Relaxed structures from a DFT study of gaseous Sc(NH2)2; name: diamidoscandium

They can include metastable forms and fragments. An ion may have rearranged or come apart. Learned potentials proposed many of the starting structures.

The neutral form of Sc(NH2)2 (4 H, 2 N and 1 Sc atoms, doublet), relaxed in ωB97X-D3(BJ):
7
pbc="F F F"
Sc 0.886 0.24 0.293
N 0.548 0.057 -1.645
H 1.25 0.201 -2.363
H -0.316 -0.186 -2.112
N -0.516 -0.05 1.655
H -1.493 -0.273 1.515
H -0.359 0.009 2.656

The cation of Sc(NH2)2 (4 H, 2 N and 1 Sc atoms, charge +1, singlet), relaxed in ωB97X-D3(BJ):
7
pbc="F F F"
Sc -0.32 -0.149 1.065
N -1.529 0.125 -0.382
H -2.543 0.167 -0.383
H -1.217 0.258 -1.341
N 1.496 -0.14 0.491
H 2.349 -0.261 1.029
H 1.765 0 -0.479

The anion of Sc(NH2)2 (4 H, 2 N and 1 Sc atoms, charge -1, singlet), relaxed in ωB97X-D3(BJ):
7
pbc="F F F"
Sc 0.833 0.201 0.277
N 0.526 0.055 -1.699
H 1.324 0.22 -2.309
H -0.274 -0.154 -2.281
N -0.57 -0.068 1.684
H -1.554 -0.299 1.673
H -0.285 0.045 2.654
